Relaxed structures from a DFT study of a free-standing 1.4 nm thick (110) film of CoAl (Pm-3m); 7 atomic layers

They can include metastable forms, forms that only their symmetry keeps from distorting, and reference structures, such as a clean host or a free molecule. Many lattices were held, and may come from another functional.

A film (7 Al and 7 Co atoms), relaxed in PBEsol:
14
Lattice="2.8232 0 0 0 3.9926 0 0 0 27" pbc="T T F"
Al 1.412 1.996 7.406
Co 0 0 7.6
Al 1.412 0 9.505
Co 0 1.996 9.526
Co 0 0 11.514
Al 1.412 1.996 11.496
Al 1.412 0 13.5
Co 0 1.996 13.5
Co 0 0 15.486
Al 1.412 1.996 15.504
Al 1.412 0 17.495
Co 0 1.996 17.474
Co 0 0 19.4
Al 1.412 1.996 19.594
